Relaxed surfaces of Zr3Al2N (P4132)

Miller indices refer to the conventional cell with roughly a = 7.4 Å. A slab's termination, or an adsorbate's site, needn't be the most stable one. Unless it was free, the lattice is the bulk crystal's, which may come from another functional.

A (210) slab (32 Al, 16 N and 48 Zr atoms, net moment 6.4 μB), relaxed in r2SCAN:
96
Lattice="7.3844 0 0 0 16.5119 0 0 0 28.008" pbc="T T F"
Al 5.045 14.347 7.648
Zr 1.532 10.376 7.714
Zr 4.27 7.29 7.817
N 2.947 8.795 7.958
Al 2.282 5.088 8.101
N 0.956 12.453 8.109
Al 0.579 3.052 8.272
Zr 5.903 0.52 8.389
Zr 6.336 11.952 8.797
Al 3.173 15.848 8.774
Zr 0.375 14.596 8.867
Zr 3.498 2.504 9.001
Zr 2.865 12.791 9.037
Al 6.741 8.963 9.204
Zr 7.019 5.945 9.308
Zr 3.95 10.045 9.426
Zr 2.071 7.579 9.714
Al 4.198 5.215 10.026
Al 6.12 3.172 10.147
Zr 1.038 0.932 10.2
N 6.537 16.101 10.213
N 4.623 11.999 10.289
Al 1.258 10.479 10.622
Zr 5.273 14.15 10.569
Al 4.948 7.64 10.82
Zr 1.55 3.982 10.866
Zr 4.667 0.7 11.118
N 2.85 2.071 11.075
N 0.863 6.173 11.123
Al 2.413 14.939 11.242
Al 0.54 12.961 11.409
Zr 5.86 10.599 11.68
Al 3.115 9.167 12.144
Zr 6.42 5.351 12.246
Zr 0.277 8.107 12.21
Zr 3.373 12.26 12.193
Zr 7.118 15.8 12.431
Zr 4.036 3.438 12.524
Zr 2.733 6.191 12.531
Al 6.884 2.359 12.6
Zr 2.188 0.98 13.002
Al 4.24 15.108 13.262
Al 6.064 13.108 13.404
N 4.604 5.369 13.643
N 6.451 9.49 13.611
Zr 0.904 10.873 13.565
Al 1.329 3.88 13.915
Zr 5.21 7.567 13.892
Al 5.021 1.074 14.093
Zr 1.518 13.899 14.116
Zr 4.596 10.593 14.443
N 2.759 11.975 14.397
N 0.912 16.097 14.365
Al 2.372 8.357 14.604
Al 0.547 6.358 14.746
Zr 5.88 3.974 15.006
Al 3.192 2.594 15.408
Zr 0.344 1.516 15.484
Zr 6.426 15.275 15.477
Zr 3.426 5.666 15.577
Zr 7.065 9.206 15.815
Zr 3.969 13.359 15.798
Zr 2.727 16.114 15.762
Al 6.807 12.298 15.864
Zr 2.168 10.867 16.328
Al 4.232 8.504 16.599
Al 6.105 6.526 16.766
N 6.542 2.883 16.933
Zr 0.975 4.254 16.89
N 4.556 15.292 16.885
Zr 5.242 0.971 17.142
Al 1.256 13.826 17.188
Zr 1.581 7.316 17.439
Al 4.95 10.987 17.386
N 0.931 9.467 17.719
Zr 4.73 4.022 17.808
N 2.845 5.364 17.795
Al 2.428 1.782 17.861
Al 0.506 16.251 17.982
Zr 5.764 13.887 18.294
Zr 0.258 11.42 18.582
Zr 3.327 15.52 18.7
Al 3.049 12.502 18.804
Zr 7.19 2.449 19.007
Zr 6.557 8.675 18.971
Zr 4.067 6.87 19.141
Al 6.866 5.618 19.234
Zr 2.643 9.513 19.211
Zr 2.21 4.434 19.619
Al 4.271 1.901 19.736
N 4.648 9.012 19.899
Al 5.974 16.378 19.907
N 6.639 12.67 20.05
Zr 0.577 14.176 20.191
Zr 5.224 11.089 20.294
Al 1.353 7.119 20.36

A (310) slab (40 Al, 20 N and 60 Zr atoms, net moment 9.6 μB), relaxed in r2SCAN:
120
Lattice="7.3844 0 0 0 23.3514 0 0 0 26.6757" pbc="T T F"
N 0.842 18.778 7.807
Al 1.353 23.079 7.794
Zr 5.357 3.461 8.115
Zr 6.961 11.82 8.145
N 6.318 5.246 8.269
Zr 0.643 6.542 8.288
Zr 6.667 17.64 8.363
Al 6.165 8.895 8.521
Al 6.923 14.676 8.498
Zr 2.698 18.501 8.636
Zr 5.901 22.933 8.621
Al 4.279 10.824 8.691
Zr 2.219 12.994 8.695
Zr 4.078 15.815 8.669
Al 0.504 2.003 8.827
Al 2.467 4.009 8.857
Zr 0.423 20.526 8.881
Al 3.225 21.539 8.905
Zr 4.475 6.395 8.987
Zr 1.59 9.508 9.187
N 2.553 7.554 9.25
Zr 3.392 1.252 9.498
N 4.658 17.562 9.677
N 0.932 11.641 9.839
Al 5.02 13.19 9.822
Al 1.375 15.977 9.929
Zr 7.001 4.702 10.336
Zr 5.238 19.63 10.314
N 6.428 21.65 10.345
Zr 0.927 22.992 10.642
Al 6.058 1.847 10.725
Al 6.809 7.704 10.793
Al 4.21 3.867 10.877
Zr 3.976 8.744 10.887
Zr 6.459 10.697 10.877
Zr 2.115 6.195 10.986
Zr 5.918 15.968 11.006
Al 0.536 18.326 11.064
Zr 2.764 11.463 11.233
Zr 0.335 13.43 11.227
Al 3.171 14.484 11.245
Al 2.387 20.319 11.182
Zr 4.622 22.564 11.369
N 2.783 0.599 11.551
Zr 1.528 2.557 11.577
Zr 3.378 17.508 11.679
Al 4.957 6.187 12.051
N 0.905 4.681 12.19
N 4.615 10.502 12.235
Al 1.292 9.002 12.296
Zr 7.066 20.991 12.513
Zr 5.242 12.658 12.829
N 6.492 14.588 12.803
Zr 0.94 15.947 12.944
Al 6.83 0.689 13.092
Zr 4.003 1.746 13.116
Zr 6.445 3.687 13.147
Al 6.076 18.193 13.054
Al 4.239 20.171 13.168
Zr 5.845 8.931 13.347
Zr 2.153 22.594 13.329
Zr 2.753 4.486 13.529
Al 0.547 11.354 13.507
Zr 0.311 6.427 13.56
Al 3.138 7.484 13.583
Al 2.384 13.332 13.622
Zr 4.633 15.578 13.732
Zr 1.55 18.867 13.846
N 2.8 16.937 13.872
Zr 3.374 10.533 14.163
N 0.923 21.022 14.441
Al 4.985 22.522 14.379
N 4.598 3.492 14.486
Al 1.265 1.986 14.624
Zr 7.07 14.017 14.996
Zr 5.221 5.616 15.099
N 6.475 7.574 15.125
Zr 0.93 8.96 15.306
Al 6.863 17.041 15.43
Zr 4.027 18.094 15.449
Zr 6.456 20.061 15.443
Al 6.079 11.205 15.494
Al 4.228 13.198 15.612
Zr 5.807 1.978 15.689
Zr 2.226 15.557 15.67
Al 0.518 4.306 15.798
Zr 2.767 20.827 15.799
Zr 0.284 22.781 15.788
Al 3.117 0.469 15.882
Al 2.366 6.326 15.951
Zr 4.619 8.533 16.033
Zr 3.309 3.471 16.339
N 2.736 9.875 16.331
Zr 1.546 11.894 16.362
Al 5.068 15.547 16.747
N 4.624 19.883 16.837
Al 1.328 18.335 16.854
N 0.965 13.962 16.999
Zr 7.084 6.921 17.178
N 6.245 0.619 17.426
Zr 5.282 22.017 17.489
Zr 0.783 1.778 17.689
Al 6.16 4.164 17.818
Al 4.196 6.17 17.848
Al 6.917 9.985 17.77
Zr 4.115 10.999 17.794
Zr 6.391 13.024 18.039
Zr 0.386 15.71 18.006
Zr 5.911 18.53 17.98
Al 0.586 20.701 17.985
Zr 2.209 8.591 18.055
Al 3.231 16.848 18.177
Al 2.473 22.63 18.155
Zr 2.975 13.884 18.313
Zr 4.336 1.631 18.388
N 2.626 2.927 18.407
Zr 3.269 19.704 18.531
Zr 1.665 4.712 18.56
Al 5.045 8.446 18.881
N 4.535 12.746 18.869

A (111) slab (48 Al, 24 N and 72 Zr atoms, net moment 9.9 μB), relaxed in r2SCAN:
144
Lattice="10.4431 0 0 0 18.0879 0 0 0 27.7901" pbc="T T F"
Zr 0.765 4.472 7.561
Zr 8.742 6.165 7.551
Zr 0.993 7.461 7.551
N 9.054 4.074 7.786
N 2.408 5.801 7.758
N 9.466 8.223 7.777
Zr 3.857 4.216 8.244
Zr 4.974 1.286 8.329
Zr 6.97 3.607 8.268
Zr 10.077 10.277 8.259
Zr 1.601 12.695 8.304
Zr 9.086 13.159 8.341
Al 1.916 1.947 8.734
Al 2.579 9.731 8.744
Al 7.799 0.654 8.848
Al 6.035 6.427 8.773
Al 7.11 11.014 8.849
Al 0.65 15.449 8.819
Al 5.226 9.061 9.263
Al 10.435 18.072 9.251
Zr 9.571 2.912 9.607
N 5.223 2.999 9.633
Zr 3.154 6.818 9.59
Zr 8.203 8.358 9.607
Zr 4.353 11.951 9.629
Zr 8.327 15.898 9.646
Zr 2.92 17.375 9.63
N 10.441 12.072 9.677
Al 0.024 6.032 10.073
Al 5.193 15.071 10.106
Al 1.834 4.044 10.497
Al 7.847 5.443 10.516
Al 0.817 8.597 10.505
Al 7.048 13.148 10.489
Al 2.593 14.445 10.467
Al 5.958 17.633 10.487
Zr 4.801 4.763 11.041
Zr 3.923 1.759 11.077
Zr 6.975 2.533 11.075
Zr 9.159 10.788 11.083
Zr 1.723 11.573 11.081
Zr 9.962 13.811 11.115
Zr 8.675 0.018 11.749
Zr 6.117 10.555 11.742
N 3.915 11.333 11.711
N 9.079 15.821 11.738
Zr 0.841 16.562 11.738
N 2.627 18.072 11.709
Zr 0.881 1.505 11.763
N 9.15 2.268 11.776
N 3.932 6.779 11.756
Zr 6.099 7.521 11.759
N 7.84 9.031 11.784
Zr 3.484 9.057 11.755
Zr 10.04 4.269 12.465
Zr 1.756 6.545 12.46
Zr 9.15 7.275 12.467
Zr 4.787 13.325 12.458
Zr 6.915 15.589 12.461
Zr 3.89 16.302 12.452
Al 5.973 0.436 13.066
Al 2.623 3.634 13.066
Al 7.078 4.962 13.071
Al 0.778 9.491 13.072
Al 7.815 12.687 13.07
Al 1.831 14.011 13.065
Al 5.223 3.012 13.504
Al 10.441 12.063 13.527
Zr 3.05 0.743 13.893
Zr 8.269 2.26 13.893
N 0.025 6.029 13.895
Zr 4.37 6.029 13.895
Zr 8.269 9.798 13.897
Zr 3.05 11.315 13.897
N 5.19 15.073 13.895
Zr 9.542 15.073 13.895
Al 5.223 9.047 14.286
Al 10.441 18.084 14.263
Al 0.778 2.567 14.719
Al 7.078 7.096 14.719
Al 2.623 8.424 14.724
Al 5.973 11.622 14.724
Al 1.831 16.136 14.725
Al 7.815 17.46 14.72
Zr 9.15 4.784 15.324
Zr 1.756 5.514 15.33
Zr 10.04 7.789 15.325
Zr 3.89 13.845 15.338
Zr 6.915 14.558 15.329
Zr 4.787 16.822 15.332
Zr 6.117 1.503 16.048
Zr 3.484 3.002 16.035
N 7.84 3.028 16.006
Zr 6.099 4.537 16.031
N 3.932 5.279 16.034
N 9.15 9.791 16.014
Zr 0.881 10.554 16.027
Zr 8.675 12.041 16.041
N 3.915 0.726 16.079
N 2.627 12.074 16.081
Zr 0.841 13.584 16.052
N 9.079 14.325 16.052
Zr 1.723 0.486 16.709
Zr 9.159 1.271 16.708
Zr 4.801 7.295 16.749
Zr 6.975 9.526 16.715
Zr 3.923 10.3 16.713
Zr 9.962 16.336 16.675
Al 0.817 3.462 17.285
Al 7.847 6.615 17.274
Al 1.834 8.015 17.293
Al 5.958 12.513 17.303
Al 2.593 15.701 17.323
Al 7.048 16.999 17.301
Al 0.024 6.027 17.717
Al 5.193 15.075 17.684
Zr 8.327 14.249 18.144
N 10.441 18.074 18.113
Zr 4.353 0.108 18.161
Zr 8.203 3.701 18.183
Zr 3.154 5.24 18.2
N 5.223 9.06 18.157
Zr 9.571 9.146 18.183
Zr 2.92 12.771 18.16
Al 5.226 2.997 18.527
Al 10.435 12.075 18.539
Al 7.11 1.045 18.941
Al 7.799 11.405 18.942
Al 2.579 2.328 19.046
Al 6.035 5.631 19.017
Al 0.65 14.698 18.971
Al 1.916 10.111 19.057
Zr 9.086 16.987 19.449
Zr 10.077 1.782 19.531
Zr 3.857 7.842 19.546
Zr 6.97 8.452 19.522
Zr 4.974 10.772 19.461
Zr 1.601 17.451 19.486
N 9.466 3.835 20.013
N 2.408 6.258 20.032
N 9.054 7.984 20.004
Zr 0.993 4.598 20.239
Zr 8.742 5.893 20.239
Zr 0.765 7.587 20.229
